Relaxed structures from a DFT study of the rock-salt TiC(001) / hcp Ru(0001) junction

They can include metastable forms and reference structures, such as a clean host or a free molecule. Learned potentials proposed many of the starting structures, and made any amorphous part.

The stack (C50Ru75Ti50), relaxed in r2SCAN under constraints:
175
Lattice="9.7135 0 0 -0.1875 9.7099 0 0 0 33" pbc="T T F"
C 0 0 6.5
Ti 4.857 0 6.5
Ti 1.924 0.971 6.5
C 6.781 0.971 6.5
C 3.848 1.942 6.5
Ti 8.705 1.942 6.5
C 0.915 2.913 6.5
Ti 5.772 2.913 6.5
Ti 2.839 3.884 6.5
C 7.696 3.884 6.5
Ti -0.094 4.855 6.5
C 4.763 4.855 6.5
C 1.83 5.826 6.5
Ti 6.687 5.826 6.5
Ti 3.754 6.797 6.5
C 8.611 6.797 6.5
Ti 0.821 7.768 6.5
C 5.678 7.768 6.5
C 2.745 8.739 6.5
Ti 7.602 8.739 6.5
Ti 0 0 8.66
C 4.857 0 8.66
C 1.924 0.971 8.66
Ti 6.781 0.971 8.66
Ti 3.848 1.942 8.66
C 8.705 1.942 8.66
Ti 0.915 2.913 8.66
C 5.772 2.913 8.66
C 2.839 3.884 8.66
Ti 7.696 3.884 8.66
C -0.094 4.855 8.66
Ti 4.763 4.855 8.66
Ti 1.83 5.826 8.66
C 6.687 5.826 8.66
C 3.754 6.797 8.66
Ti 8.611 6.797 8.66
C 0.821 7.768 8.66
Ti 5.678 7.768 8.66
Ti 2.745 8.739 8.66
C 7.602 8.739 8.66
C 0.004 0.001 10.808
Ti 1.918 0.971 10.808
C 6.781 0.98 10.815
C 3.846 1.949 10.827
Ti 8.703 1.946 10.815
C 0.916 2.916 10.829
Ti 5.781 2.909 10.802
Ti 2.833 3.874 10.793
C 7.698 3.884 10.83
Ti 9.611 4.85 10.808
C 4.765 4.851 10.827
C 1.83 5.818 10.825
Ti 6.7 5.828 10.806
Ti 3.76 6.808 10.793
C 8.608 6.791 10.812
Ti 0.817 7.776 10.805
C 5.676 7.768 10.803
C 2.746 8.74 10.801
Ti 7.603 8.739 10.81
Ti 4.669 9.708 10.806
Ti 9.705 0.004 12.947
Ti 6.779 0.972 12.947
Ti 3.848 1.946 12.917
Ti 4.761 4.858 12.879
Ti 1.841 5.82 12.875
Ti 5.688 7.762 12.94
Ti 2.738 8.74 12.944
C 7.602 8.745 12.943
C 4.854 0.021 12.955
C 1.928 0.987 12.976
C 8.706 1.952 12.989
Ti 0.914 2.917 12.964
C 5.76 2.925 13.018
C 2.848 3.891 13.031
Ti 7.688 3.887 12.972
C -0.081 4.851 13.015
C 6.678 5.812 12.993
C 3.749 6.772 12.965
Ti 8.625 6.794 12.96
C 0.827 7.743 12.962
Ti 1.887 0.904 15.043
Ti 3.785 6.906 15.035
Ti 0.796 7.808 15.045
Ti 7.603 8.747 15.014
Ti 4.681 9.679 15.02
Ti 8.673 1.894 15.064
Ti 5.796 2.865 15.098
Ti 2.842 3.838 15.116
Ti 9.605 4.861 15.096
Ti 6.74 5.899 15.079
C 5.645 7.796 15.096
C 2.752 8.726 15.089
C -0.156 9.667 15.121
C 6.797 0.943 15.227
C 8.574 6.837 15.169
C 0.905 2.894 15.418
C 7.694 3.882 15.366
C 3.846 1.929 15.574
C 4.74 4.922 15.814
C 1.858 5.778 15.772
Ru 1.497 4.17 17.233
Ru 5.466 7.973 17.184
Ru 2.792 8.687 17.162
Ru 0.136 9.37 17.221
Ru 7.446 0.292 17.319
Ru 4.269 3.444 17.265
Ru 3.456 5.955 17.28
Ru 8.066 7.303 17.272
Ru 4.895 0.935 17.372
Ru 2.376 1.607 17.39
Ru 9.537 2.257 17.422
Ru 6.939 2.866 17.353
Ru 8.615 4.742 17.419
Ru 6.046 5.36 17.445
Ru 0.885 6.693 17.378
Ru 3.904 7.546 19.344
Ru 3.411 0.432 19.393
Ru 0.819 1.082 19.432
Ru 6.507 6.934 19.412
Ru 1.311 8.232 19.392
Ru 8.419 8.862 19.387
Ru 5.817 9.491 19.392
Ru 7.933 1.735 19.476
Ru 5.329 2.385 19.495
Ru 2.708 3.063 19.498
Ru 0.1 3.7 19.513
Ru 7.184 4.314 19.516
Ru 4.576 4.96 19.502
Ru 1.997 5.627 19.477
Ru 9.107 6.282 19.451
Ru 7.506 0.221 21.577
Ru 4.903 0.864 21.58
Ru 2.305 1.517 21.582
Ru 9.422 2.164 21.598
Ru 6.813 2.812 21.609
Ru 4.204 3.46 21.601
Ru 1.601 4.12 21.601
Ru 8.706 4.772 21.604
Ru 6.103 5.422 21.6
Ru 3.5 6.071 21.598
Ru 0.897 6.717 21.586
Ru 8.004 7.361 21.565
Ru 5.4 7.997 21.569
Ru 2.812 8.642 21.563
Ru 0.206 9.286 21.564
Ru 3.404 0.439 23.715
Ru 0.801 1.086 23.715
Ru 7.912 1.733 23.715
Ru 5.309 2.381 23.715
Ru 2.706 3.028 23.715
Ru 0.104 3.675 23.715
Ru 7.214 4.322 23.715
Ru 4.611 4.97 23.715
Ru 2.009 5.617 23.715
Ru 9.119 6.264 23.715
Ru 6.517 6.912 23.715
Ru 3.914 7.559 23.715
Ru 1.311 8.206 23.715
Ru 8.422 8.854 23.715
Ru 5.819 9.501 23.715
Ru 7.504 0.228 25.85
Ru 4.901 0.875 25.85
Ru 2.299 1.522 25.85
Ru 9.409 2.17 25.85
Ru 6.807 2.817 25.85
Ru 4.204 3.464 25.85
Ru 1.601 4.112 25.85
Ru 8.712 4.759 25.85
Ru 6.109 5.406 25.85
Ru 3.506 6.054 25.85
Ru 0.903 6.701 25.85
Ru 8.014 7.348 25.85
Ru 5.411 7.996 25.85
Ru 2.809 8.643 25.85
Ru 0.206 9.29 25.85

The stack (C50Ru74Ti50), relaxed in r2SCAN under constraints:
174
Lattice="9.7135 0 0 -0.1875 9.7099 0 0 0 33" pbc="T T F"
C 0 0 6.5
Ti 4.857 0 6.5
Ti 1.924 0.971 6.5
C 6.781 0.971 6.5
C 3.848 1.942 6.5
Ti 8.705 1.942 6.5
C 0.915 2.913 6.5
Ti 5.772 2.913 6.5
Ti 2.839 3.884 6.5
C 7.696 3.884 6.5
Ti -0.094 4.855 6.5
C 4.763 4.855 6.5
C 1.83 5.826 6.5
Ti 6.687 5.826 6.5
Ti 3.754 6.797 6.5
C 8.611 6.797 6.5
Ti 0.821 7.768 6.5
C 5.678 7.768 6.5
C 2.745 8.739 6.5
Ti 7.602 8.739 6.5
Ti 0 0 8.66
C 4.857 0 8.66
C 1.924 0.971 8.66
Ti 6.781 0.971 8.66
Ti 3.848 1.942 8.66
C 8.705 1.942 8.66
Ti 0.915 2.913 8.66
C 5.772 2.913 8.66
C 2.839 3.884 8.66
Ti 7.696 3.884 8.66
C -0.094 4.855 8.66
Ti 4.763 4.855 8.66
Ti 1.83 5.826 8.66
C 6.687 5.826 8.66
C 3.754 6.797 8.66
Ti 8.611 6.797 8.66
C 0.821 7.768 8.66
Ti 5.678 7.768 8.66
Ti 2.745 8.739 8.66
C 7.602 8.739 8.66
Ti 4.861 0.014 10.793
C 9.712 0.001 10.825
Ti 1.917 0.977 10.802
C 6.78 0.973 10.831
C 3.852 1.938 10.827
Ti 8.703 1.942 10.812
C 0.914 2.906 10.814
Ti 5.776 2.915 10.821
Ti 2.844 3.883 10.809
C 7.69 3.882 10.813
C 4.765 4.85 10.807
Ti 9.616 4.853 10.812
C 1.834 5.826 10.801
Ti 6.691 5.813 10.808
Ti 3.752 6.784 10.794
C 8.614 6.801 10.811
Ti 0.811 7.764 10.803
C 5.682 7.773 10.822
C 2.746 8.743 10.822
Ti 7.612 8.742 10.802
Ti 3.849 1.944 12.948
Ti 0.917 2.919 12.94
C -0.094 4.851 12.942
Ti 1.827 5.831 12.937
Ti 5.673 7.773 12.873
Ti 2.751 8.735 12.876
Ti 0.013 0 12.957
C 1.932 0.958 12.994
Ti 6.785 0.977 12.957
C 8.702 1.936 12.987
C 5.767 2.893 13.04
C 2.842 3.867 12.955
Ti 7.687 3.872 12.974
Ti 4.779 4.839 12.963
C 6.684 5.842 12.965
C 3.766 6.819 12.955
Ti 8.603 6.797 12.954
C 0.834 7.782 12.983
C 7.593 8.746 13
C 4.668 9.703 13.005
Ti 2.828 3.916 15.019
Ti 9.618 4.86 15.006
Ti 6.712 5.782 15.039
Ti 3.742 6.701 15.015
Ti 4.858 0.043 15.07
Ti 1.931 1.01 15.06
Ti 8.742 1.996 15.053
C 7.665 3.927 15.143
C 4.773 4.87 15.11
C 1.879 5.817 15.091
Ti 0.789 7.704 15.064
Ti 7.629 8.745 15.064
C 0.9 2.945 15.221
Ti 5.764 2.921 15.197
C 8.655 6.769 15.167
C 0.002 0.009 15.355
C 6.799 1.006 15.431
C 3.816 1.948 15.403
C 5.678 7.841 15.697
C 2.813 8.715 15.711
Ru 3.52 0.527 17.214
Ru 7.473 4.305 17.209
Ru 4.808 5.002 17.165
Ru 2.143 5.717 17.176
Ru 4.129 7.7 17.238
Ru 6.057 9.505 17.179
Ru 0.741 1.113 17.264
Ru 3.032 2.992 17.348
Ru 0.421 3.673 17.286
Ru 9.237 6.339 17.261
Ru 6.725 7.029 17.32
Ru 7.838 1.725 17.388
Ru 1.559 8.374 17.384
Ru 8.679 8.906 17.362
Ru 6.312 5.46 19.338
Ru 3.707 6.142 19.316
Ru 5.111 0.989 19.377
Ru 2.468 1.589 19.436
Ru 9.592 2.251 19.428
Ru 6.967 2.912 19.427
Ru 4.446 3.536 19.373
Ru 1.826 4.197 19.351
Ru 8.93 4.815 19.35
Ru 1.106 6.772 19.364
Ru 8.22 7.407 19.417
Ru 5.606 8.058 19.426
Ru 3.038 8.729 19.441
Ru 7.687 0.275 19.458
Ru 0.412 9.39 19.459
Ru 3.61 0.527 21.531
Ru 8.099 1.815 21.548
Ru 5.503 2.465 21.516
Ru 2.912 3.112 21.527
Ru 0.307 3.758 21.524
Ru 7.416 4.41 21.532
Ru 4.809 5.049 21.529
Ru 2.217 5.693 21.512
Ru 9.328 6.328 21.52
Ru 6.72 6.981 21.531
Ru 4.12 7.627 21.541
Ru 1.517 8.275 21.546
Ru 6.005 9.581 21.532
Ru 0.993 1.17 21.552
Ru 8.622 8.922 21.552
Ru 7.706 0.307 23.661
Ru 5.103 0.955 23.661
Ru 2.5 1.602 23.661
Ru 9.611 2.249 23.661
Ru 7.008 2.897 23.661
Ru 4.405 3.544 23.661
Ru 1.803 4.191 23.661
Ru 8.913 4.839 23.661
Ru 6.311 5.486 23.661
Ru 3.708 6.133 23.661
Ru 1.105 6.781 23.661
Ru 8.216 7.428 23.661
Ru 5.613 8.075 23.661
Ru 3.01 8.723 23.661
Ru 0.408 9.37 23.661
Ru 3.605 0.518 25.796
Ru 1.003 1.165 25.796
Ru 8.113 1.813 25.796
Ru 5.511 2.46 25.796
Ru 2.908 3.107 25.796
Ru 0.305 3.755 25.796
Ru 7.416 4.402 25.796
Ru 4.813 5.049 25.796
Ru 2.21 5.697 25.796
Ru 9.321 6.344 25.796
Ru 6.718 6.991 25.796
Ru 4.116 7.639 25.796
Ru 1.513 8.286 25.796
Ru 8.623 8.933 25.796
Ru 6.021 9.581 25.796

The stack (C50Ru74Ti50), relaxed in r2SCAN under constraints:
174
Lattice="9.7135 0 0 -0.1875 9.7099 0 0 0 33" pbc="T T F"
C 0 0 6.5
Ti 4.857 0 6.5
Ti 1.924 0.971 6.5
C 6.781 0.971 6.5
C 3.848 1.942 6.5
Ti 8.705 1.942 6.5
C 0.915 2.913 6.5
Ti 5.772 2.913 6.5
Ti 2.839 3.884 6.5
C 7.696 3.884 6.5
Ti -0.094 4.855 6.5
C 4.763 4.855 6.5
C 1.83 5.826 6.5
Ti 6.687 5.826 6.5
Ti 3.754 6.797 6.5
C 8.611 6.797 6.5
Ti 0.821 7.768 6.5
C 5.678 7.768 6.5
C 2.745 8.739 6.5
Ti 7.602 8.739 6.5
Ti 0 0 8.66
C 4.857 0 8.66
C 1.924 0.971 8.66
Ti 6.781 0.971 8.66
Ti 3.848 1.942 8.66
C 8.705 1.942 8.66
Ti 0.915 2.913 8.66
C 5.772 2.913 8.66
C 2.839 3.884 8.66
Ti 7.696 3.884 8.66
C -0.094 4.855 8.66
Ti 4.763 4.855 8.66
Ti 1.83 5.826 8.66
C 6.687 5.826 8.66
C 3.754 6.797 8.66
Ti 8.611 6.797 8.66
C 0.821 7.768 8.66
Ti 5.678 7.768 8.66
Ti 2.745 8.739 8.66
C 7.602 8.739 8.66
C 0.006 0 10.829
Ti 1.917 0.965 10.817
C 6.782 0.967 10.822
C 3.844 1.933 10.832
Ti 8.722 1.944 10.802
C 0.917 2.906 10.812
Ti 5.775 2.923 10.79
Ti 2.833 3.891 10.807
C 7.696 3.885 10.796
Ti -0.087 4.854 10.807
C 4.763 4.856 10.801
C 1.835 5.827 10.811
Ti 6.684 5.827 10.802
Ti 3.748 6.801 10.813
C 8.612 6.806 10.817
Ti 0.824 7.777 10.817
C 5.674 7.776 10.824
C 2.744 8.745 10.835
Ti 7.608 8.735 10.801
Ti 4.66 9.698 10.796
Ti 6.781 0.976 12.871
Ti 3.853 1.931 12.886
Ti 7.708 3.886 12.919
C -0.09 4.868 12.941
Ti 4.752 4.852 12.939
C 6.688 5.846 12.945
Ti 8.611 6.8 12.927
Ti 5.679 7.772 12.933
C 4.862 0.013 13.028
Ti 9.704 0.001 12.975
C 8.698 1.931 12.965
Ti 0.946 2.898 12.972
C 5.766 2.888 12.954
C 2.849 3.856 12.972
Ti 1.826 5.834 12.953
C 3.755 6.814 12.976
C 0.819 7.776 12.992
C 7.592 8.747 13
Ti 2.735 8.759 12.989
C 1.935 0.967 13.082
Ti 8.742 2.035 15.027
Ti 5.816 3.017 15.016
Ti -0.092 4.852 14.999
Ti 6.681 5.798 14.996
Ti 3.726 6.748 15.038
Ti 2.821 3.923 15.061
C 7.688 3.911 15.063
C 4.792 4.832 15.083
Ti 0.793 7.736 15.063
Ti 7.631 8.717 15.078
Ti 4.703 9.663 15.101
Ti 1.824 0.953 15.244
C 0.891 2.936 15.15
C 1.868 5.787 15.15
C 9.671 0.004 15.308
C 8.611 6.78 15.346
C 2.721 8.752 15.412
C 5.678 7.76 15.462
C 6.831 1.007 15.748
C 3.961 1.873 15.827
Ru 7.662 4.021 17.135
Ru 0.589 3.319 17.207
Ru 4.976 4.756 17.162
Ru 6.221 9.238 17.245
Ru 3.667 0.257 17.261
Ru 5.693 2.04 17.264
Ru 2.381 5.482 17.257
Ru 9.531 5.989 17.313
Ru 7.047 6.76 17.282
Ru 9.003 8.641 17.269
Ru 8.304 1.37 17.359
Ru 3.1 2.797 17.401
Ru 4.441 7.358 17.368
Ru 1.851 8.065 17.37
Ru 8.752 2.972 19.334
Ru 6.141 3.618 19.317
Ru 8.063 5.556 19.339
Ru 9.504 0.394 19.405
Ru 6.835 1.027 19.443
Ru 4.238 1.689 19.439
Ru 1.614 2.297 19.435
Ru 3.565 4.326 19.387
Ru 0.953 4.912 19.368
Ru 5.497 6.212 19.357
Ru 2.88 6.875 19.42
Ru 0.273 7.511 19.43
Ru 7.378 8.174 19.451
Ru 4.751 8.829 19.458
Ru 2.126 9.49 19.484
Ru 5.753 2.14 21.546
Ru 3.142 2.784 21.546
Ru 0.531 3.417 21.521
Ru 7.653 4.059 21.518
Ru 5.064 4.71 21.53
Ru 2.452 5.363 21.526
Ru 9.563 5.995 21.53
Ru 6.969 6.648 21.535
Ru 4.37 7.293 21.541
Ru 8.874 8.602 21.548
Ru 6.263 9.246 21.549
Ru 3.844 0.184 21.567
Ru 1.237 0.839 21.561
Ru 8.359 1.484 21.552
Ru 1.76 7.948 21.558
Ru 9.462 0.391 23.67
Ru 6.859 1.038 23.67
Ru 4.257 1.686 23.67
Ru 1.654 2.333 23.67
Ru 8.765 2.98 23.67
Ru 6.162 3.628 23.67
Ru 3.559 4.275 23.67
Ru 0.956 4.922 23.67
Ru 8.067 5.569 23.67
Ru 5.464 6.217 23.67
Ru 2.862 6.864 23.67
Ru 0.259 7.511 23.67
Ru 7.37 8.159 23.67
Ru 4.767 8.806 23.67
Ru 2.164 9.453 23.67
Ru 3.849 0.18 25.805
Ru 1.246 0.827 25.805
Ru 8.357 1.475 25.805
Ru 5.754 2.122 25.805
Ru 3.151 2.769 25.805
Ru 0.549 3.417 25.805
Ru 7.659 4.064 25.805
Ru 5.057 4.711 25.805
Ru 2.454 5.359 25.805
Ru 9.565 6.006 25.805
Ru 6.962 6.653 25.805
Ru 4.359 7.301 25.805
Ru 1.756 7.948 25.805
Ru 8.867 8.595 25.805
Ru 6.264 9.243 25.805

The stack (C50Ru73Ti50), relaxed in r2SCAN under constraints:
173
Lattice="9.7135 0 0 -0.1875 9.7099 0 0 0 33" pbc="T T F"
C 0 0 6.5
Ti 4.857 0 6.5
Ti 1.924 0.971 6.5
C 6.781 0.971 6.5
C 3.848 1.942 6.5
Ti 8.705 1.942 6.5
C 0.915 2.913 6.5
Ti 5.772 2.913 6.5
Ti 2.839 3.884 6.5
C 7.696 3.884 6.5
Ti -0.094 4.855 6.5
C 4.763 4.855 6.5
C 1.83 5.826 6.5
Ti 6.687 5.826 6.5
Ti 3.754 6.797 6.5
C 8.611 6.797 6.5
Ti 0.821 7.768 6.5
C 5.678 7.768 6.5
C 2.745 8.739 6.5
Ti 7.602 8.739 6.5
Ti 0 0 8.66
C 4.857 0 8.66
C 1.924 0.971 8.66
Ti 6.781 0.971 8.66
Ti 3.848 1.942 8.66
C 8.705 1.942 8.66
Ti 0.915 2.913 8.66
C 5.772 2.913 8.66
C 2.839 3.884 8.66
Ti 7.696 3.884 8.66
C -0.094 4.855 8.66
Ti 4.763 4.855 8.66
Ti 1.83 5.826 8.66
C 6.687 5.826 8.66
C 3.754 6.797 8.66
Ti 8.611 6.797 8.66
C 0.821 7.768 8.66
Ti 5.678 7.768 8.66
Ti 2.745 8.739 8.66
C 7.602 8.739 8.66
C 0.001 0.002 10.811
Ti 4.858 0.004 10.805
Ti 1.924 0.981 10.801
C 6.779 0.975 10.805
C 3.846 1.948 10.808
Ti 8.705 1.95 10.807
C 0.917 2.92 10.821
Ti 5.769 2.913 10.808
Ti 2.835 3.884 10.823
C 7.7 3.887 10.827
Ti -0.089 4.857 10.823
C 4.759 4.854 10.827
C 1.828 5.821 10.823
Ti 6.692 5.826 10.809
Ti 3.754 6.79 10.808
C 8.614 6.791 10.812
Ti 0.82 7.757 10.805
C 5.68 7.764 10.806
C 2.745 8.737 10.812
Ti 7.602 8.734 10.807
Ti 0.003 0 12.914
C 1.92 0.972 12.938
Ti 6.789 0.972 12.942
Ti 4.759 4.848 12.947
Ti 5.674 7.769 12.942
Ti 2.742 8.738 12.912
C 7.61 8.743 12.945
C 4.662 9.705 12.943
Ti 3.846 1.957 12.96
C 8.709 1.951 12.964
Ti 0.912 2.935 12.974
C 5.777 2.927 12.977
C 2.841 3.895 13.048
Ti 7.7 3.894 12.951
Ti 1.835 5.811 12.98
C 6.683 5.812 12.975
C 3.751 6.789 12.97
Ti 8.618 6.784 12.968
C 0.828 7.77 12.951
C -0.093 4.85 13.051
Ti 4.861 0.002 14.996
Ti 1.931 1.001 14.969
Ti 8.725 1.931 15.02
Ti 5.797 2.86 15.039
Ti 6.653 5.876 15.032
Ti 3.737 6.811 15.029
Ti 0.815 7.748 14.998
Ti 7.609 8.737 15.002
C 6.748 0.964 15.134
C 3.812 1.926 15.129
C 5.713 7.78 15.142
C 0.919 2.905 15.22
Ti 2.842 3.87 15.194
Ti 9.617 4.862 15.193
C 8.647 6.818 15.156
C 1.832 5.838 15.252
C 2.731 8.751 15.315
C -0.171 9.704 15.293
C 7.71 3.91 15.379
C 4.757 4.84 15.397
Ru 1.312 9.327 17.11
Ru 8.706 0.25 17.241
Ru 6.117 0.882 17.21
Ru 3.49 1.557 17.169
Ru 0.816 2.249 17.2
Ru 1.984 6.553 17.2
Ru 9.012 7.25 17.187
Ru 6.362 7.918 17.203
Ru 3.799 8.59 17.245
Ru 7.862 2.823 17.275
Ru 7.354 5.256 17.338
Ru 4.649 5.932 17.276
Ru 5.203 3.521 17.359
Ru 0.399 0.614 19.333
Ru 4.9 1.922 19.332
Ru 2.296 2.615 19.332
Ru 9.415 3.255 19.344
Ru 1.58 5.122 19.302
Ru 3.501 7.102 19.339
Ru 0.873 7.754 19.306
Ru 7.982 8.408 19.314
Ru 5.388 9.057 19.316
Ru 2.792 9.701 19.307
Ru 7.508 1.263 19.356
Ru 6.788 3.867 19.403
Ru 4.14 4.528 19.408
Ru 8.756 5.808 19.359
Ru 6.125 6.473 19.354
Ru 8.61 0.197 21.47
Ru 6.001 0.848 21.476
Ru 3.392 1.499 21.466
Ru 0.802 2.142 21.457
Ru 7.909 2.782 21.475
Ru 5.287 3.429 21.483
Ru 2.677 4.078 21.469
Ru 0.101 4.729 21.464
Ru 7.212 5.384 21.48
Ru 4.601 6.033 21.474
Ru 1.989 6.665 21.453
Ru 9.11 7.324 21.464
Ru 6.502 7.968 21.465
Ru 3.897 8.618 21.464
Ru 1.308 9.258 21.45
Ru 0.385 0.639 23.599
Ru 7.496 1.286 23.599
Ru 4.893 1.933 23.599
Ru 2.291 2.581 23.599
Ru 9.401 3.228 23.599
Ru 6.798 3.875 23.599
Ru 4.196 4.523 23.599
Ru 1.593 5.17 23.599
Ru 8.704 5.817 23.599
Ru 6.101 6.465 23.599
Ru 3.498 7.112 23.599
Ru 0.895 7.759 23.599
Ru 8.006 8.407 23.599
Ru 5.403 9.054 23.599
Ru 2.801 9.701 23.599
Ru 8.601 0.202 25.734
Ru 5.999 0.85 25.734
Ru 3.396 1.497 25.734
Ru 0.793 2.144 25.734
Ru 7.904 2.792 25.734
Ru 5.301 3.439 25.734
Ru 2.698 4.086 25.734
Ru 0.095 4.734 25.734
Ru 7.206 5.381 25.734
Ru 4.603 6.028 25.734
Ru 2.001 6.676 25.734
Ru 9.111 7.323 25.734
Ru 6.509 7.97 25.734
Ru 3.906 8.617 25.734
Ru 1.303 9.265 25.734

The stack (C50Ru73Ti50), relaxed in r2SCAN under constraints:
173
Lattice="9.7135 0 0 -0.1875 9.7099 0 0 0 33" pbc="T T F"
C 0 0 6.5
Ti 4.857 0 6.5
Ti 1.924 0.971 6.5
C 6.781 0.971 6.5
C 3.848 1.942 6.5
Ti 8.705 1.942 6.5
C 0.915 2.913 6.5
Ti 5.772 2.913 6.5
Ti 2.839 3.884 6.5
C 7.696 3.884 6.5
Ti -0.094 4.855 6.5
C 4.763 4.855 6.5
C 1.83 5.826 6.5
Ti 6.687 5.826 6.5
Ti 3.754 6.797 6.5
C 8.611 6.797 6.5
Ti 0.821 7.768 6.5
C 5.678 7.768 6.5
C 2.745 8.739 6.5
Ti 7.602 8.739 6.5
Ti 0 0 8.66
C 4.857 0 8.66
C 1.924 0.971 8.66
Ti 6.781 0.971 8.66
Ti 3.848 1.942 8.66
C 8.705 1.942 8.66
Ti 0.915 2.913 8.66
C 5.772 2.913 8.66
C 2.839 3.884 8.66
Ti 7.696 3.884 8.66
C -0.094 4.855 8.66
Ti 4.763 4.855 8.66
Ti 1.83 5.826 8.66
C 6.687 5.826 8.66
C 3.754 6.797 8.66
Ti 8.611 6.797 8.66
C 0.821 7.768 8.66
Ti 5.678 7.768 8.66
Ti 2.745 8.739 8.66
C 7.602 8.739 8.66
C 0.002 0.002 10.818
Ti 4.856 0.016 10.794
Ti 1.919 0.978 10.811
C 6.779 0.974 10.828
C 3.847 1.939 10.833
Ti 8.707 1.942 10.812
C 0.916 2.905 10.816
Ti 5.772 2.914 10.822
Ti 2.842 3.881 10.813
C 7.691 3.883 10.809
C 4.765 4.849 10.807
Ti -0.094 4.852 10.811
C 1.836 5.825 10.802
Ti 6.69 5.811 10.804
Ti 3.751 6.784 10.795
C 8.616 6.8 10.81
Ti 0.815 7.769 10.804
C 5.68 7.774 10.817
C 2.745 8.747 10.827
Ti 7.612 8.744 10.798
Ti 6.782 0.984 12.944
C -0.093 4.854 12.945
Ti 1.829 5.836 12.942
Ti 8.608 6.789 12.936
Ti 5.675 7.774 12.871
Ti 2.751 8.744 12.891
Ti 0.017 -0.001 12.969
Ti 3.833 1.942 12.969
C 8.703 1.939 12.977
Ti 0.919 2.92 12.952
C 5.766 2.893 13.038
C 2.842 3.865 12.963
Ti 7.695 3.87 12.967
Ti 4.777 4.837 12.96
C 6.687 5.842 12.954
C 3.766 6.821 12.952
C 0.839 7.779 12.974
C 7.59 8.74 12.971
C 4.665 9.708 12.998
C 1.932 0.961 13.06
Ti 8.752 1.963 15.045
Ti 2.82 3.917 15.03
Ti 9.618 4.865 15.012
Ti 6.71 5.786 15.016
Ti 3.756 6.712 15.006
Ti 0.79 7.736 15.048
Ti 7.645 8.745 15.009
Ti 4.875 0.041 15.053
C 7.681 3.929 15.131
C 4.79 4.872 15.104
C 1.889 5.824 15.095
Ti 1.846 1.013 15.192
C 0.889 2.937 15.203
Ti 5.771 2.933 15.181
C 8.645 6.781 15.2
C 9.498 9.693 15.199
C 6.813 1.017 15.393
C 3.812 1.96 15.437
C 5.713 7.847 15.631
C 2.83 8.734 15.696
Ru 6.16 9.52 17.126
Ru 3.629 0.555 17.192
Ru 0.603 3.536 17.209
Ru 7.611 4.326 17.173
Ru 4.943 5.039 17.156
Ru 2.267 5.737 17.176
Ru 6.922 7.11 17.241
Ru 4.258 7.702 17.222
Ru 8.915 9.084 17.249
Ru 7.808 1.796 17.338
Ru 3.245 2.977 17.34
Ru 9.405 6.376 17.253
Ru 1.676 8.379 17.368
Ru 5.271 1.022 19.341
Ru 0.054 2.225 19.333
Ru 1.982 4.204 19.314
Ru 9.087 4.832 19.31
Ru 6.48 5.515 19.286
Ru 3.857 6.163 19.294
Ru 1.259 6.783 19.349
Ru 7.854 0.307 19.385
Ru 2.622 1.608 19.417
Ru 7.134 2.959 19.405
Ru 4.632 3.587 19.363
Ru 8.393 7.462 19.369
Ru 5.766 8.083 19.374
Ru 3.186 8.755 19.403
Ru 0.578 9.445 19.422
Ru 3.777 0.554 21.491
Ru 1.155 1.196 21.504
Ru 8.272 1.838 21.504
Ru 5.668 2.492 21.478
Ru 3.073 3.142 21.488
Ru 0.466 3.77 21.46
Ru 7.584 4.444 21.487
Ru 4.979 5.081 21.495
Ru 2.376 5.716 21.478
Ru 9.488 6.356 21.469
Ru 6.888 7.017 21.487
Ru 4.281 7.653 21.499
Ru 1.677 8.309 21.506
Ru 8.788 8.96 21.508
Ru 6.173 9.61 21.48
Ru 7.87 0.336 23.617
Ru 5.267 0.984 23.617
Ru 2.665 1.631 23.617
Ru 0.062 2.278 23.617
Ru 7.173 2.926 23.617
Ru 4.57 3.573 23.617
Ru 1.967 4.22 23.617
Ru 9.078 4.868 23.617
Ru 6.475 5.515 23.617
Ru 3.872 6.162 23.617
Ru 1.27 6.81 23.617
Ru 8.38 7.457 23.617
Ru 5.777 8.104 23.617
Ru 3.175 8.752 23.617
Ru 0.572 9.399 23.617
Ru 3.77 0.547 25.752
Ru 1.167 1.194 25.752
Ru 8.278 1.842 25.752
Ru 5.675 2.489 25.752
Ru 3.072 3.136 25.752
Ru 0.47 3.784 25.752
Ru 7.58 4.431 25.752
Ru 4.978 5.078 25.752
Ru 2.375 5.726 25.752
Ru 9.485 6.373 25.752
Ru 6.883 7.02 25.752
Ru 4.28 7.668 25.752
Ru 1.677 8.315 25.752
Ru 8.788 8.962 25.752
Ru 6.185 9.61 25.752
